Relaxed structures: In0.25Ga0.75Sb/AlAs0.75Sb0.25 on GaAs0.25Sb0.75(001)

Each layer is strained to the substrate's lattice, and an alloy is one quasirandom cell.

Bulk AlAs0.75Sb0.25, strained in its (001) plane (16 Al, 12 As and 4 Sb atoms), relaxed in r2SCAN+rVV10:
32
Lattice="8.4782 0 0 0 8.4782 0 0 0 11.1542" pbc="T T T"
Al 0.114 4.225 0.62
Al 4.12 4.241 0.647
Al 0.027 0.016 0.694
Al 4.213 -0.001 0.718
As 2.103 0.014 2.059
As 6.378 0.021 2.053
As 2.1 4.222 2.07
Sb 6.373 4.229 2.065
Al 2.108 2.108 3.429
Al 2.03 6.365 3.354
Al 6.473 6.467 3.481
Al 6.366 2.022 3.55
As 0.051 2.101 4.847
As 4.186 2.099 4.835
As 0.065 6.377 4.858
Sb 4.201 6.372 4.852
Al 0.125 0.008 6.22
Al 0.107 4.23 6.197
Al 4.111 0.103 6.297
Al 4.127 4.13 6.272
As 2.099 0.018 7.71
Sb 6.373 0.017 7.687
As 2.1 4.22 7.703
Sb 6.372 4.221 7.685
Al 2.119 6.374 9.05
Al 2.101 2.104 9.073
Al 6.355 6.357 9.228
Al 6.371 2.12 9.258
As 0.052 2.104 10.489
As 4.185 2.105 10.492
As 0.05 6.375 10.484
As 4.185 6.374 10.488

A superlattice of the two layers (24 Al, 18 As, 17 Ga, 7 In and 30 Sb atoms), relaxed in r2SCAN:
96
Lattice="8.4782 0 0 0 8.4782 0 0 0 36.0072" pbc="T T T"
In 8.461 0.01 0.749
Ga 8.426 4.22 0.686
Ga 4.269 0.11 0.846
Ga 4.289 4.124 0.792
Sb 2.09 4.209 2.202
Sb 2.19 0.029 2.369
Sb 6.383 4.2 2.397
Sb 6.304 0.034 2.5
In 2.13 6.308 4.002
Ga 6.344 6.333 3.965
Ga 6.374 2.142 4.062
In 2.094 2.172 4.063
Sb 4.344 6.339 5.648
Sb 8.37 6.349 5.634
Sb 4.321 2.137 5.695
Sb 8.387 2.126 5.737
Ga 4.289 4.257 7.217
Ga 8.423 4.272 7.242
Ga 8.427 8.443 7.23
Ga 4.287 8.457 7.208
Sb 2.135 4.321 8.701
Sb 2.125 8.389 8.716
Sb 6.337 4.245 8.828
Sb 6.351 8.475 8.844
In 2.142 2.126 10.387
Ga 6.335 2.137 10.375
Ga 2.149 6.342 10.369
Ga 6.342 6.344 10.374
Sb 8.469 6.279 11.884
Sb 8.369 2.211 11.984
Sb 4.266 6.354 11.967
Sb 4.35 2.12 12.068
Ga 4.292 4.268 13.581
Ga 8.411 4.275 13.58
Ga 4.338 8.445 13.566
In 8.402 8.453 13.583
Sb 2.114 4.253 15.029
Sb 2.228 8.471 15.06
Sb 6.346 4.276 15.247
Sb 6.271 8.452 15.347
In 2.157 2.117 16.779
Ga 6.319 2.151 16.828
In 2.134 6.368 16.812
Ga 6.332 6.336 16.902
Sb 8.408 2.098 18.404
Sb 4.307 2.123 18.512
Sb 4.291 6.362 18.54
Sb 8.415 6.382 18.49
Al 0.073 4.203 19.966
Al 4.272 0.01 20.112
Al 8.444 0.039 20.058
Al 4.157 4.235 20.066
As 2.094 0.028 21.382
As 2.08 4.212 21.412
As 6.386 0.031 21.498
Sb 6.39 4.222 21.497
Al 2.021 6.37 22.696
Al 2.102 2.105 22.792
Al 6.484 6.466 22.892
Al 6.372 2.027 22.975
As 0.065 2.101 24.235
As 4.172 2.099 24.213
As 0.083 6.378 24.236
Sb 4.186 6.371 24.212
Al 0.132 0.007 25.593
Al 4.118 4.132 25.641
Al 0.115 4.232 25.574
Al 4.103 0.099 25.665
Sb 6.374 0.015 27.05
As 2.097 0.016 27.075
As 2.1 4.222 27.073
Sb 6.371 4.222 27.052
Al 2.099 2.101 28.427
Al 2.116 6.377 28.406
Al 6.376 2.117 28.624
Al 6.359 6.359 28.596
As 4.174 2.095 29.836
As 0.062 6.375 29.848
As 4.174 6.383 29.832
As 0.066 2.103 29.854
Al 0.133 4.227 31.141
Al 4.101 4.24 31.117
Al 0.047 0.014 31.214
Al 4.194 8.477 31.224
As 6.373 0.02 32.516
Sb 6.345 4.228 32.5
As 2.109 0.008 32.621
As 2.128 4.225 32.596
Al 2.052 6.347 33.921
Al 6.447 6.455 33.908
Al 6.346 2.034 33.977
Al 2.133 2.123 33.979
As 8.465 2.188 35.261
As 8.47 6.285 35.285
As 4.258 2.092 35.358
Sb 4.268 6.38 35.4
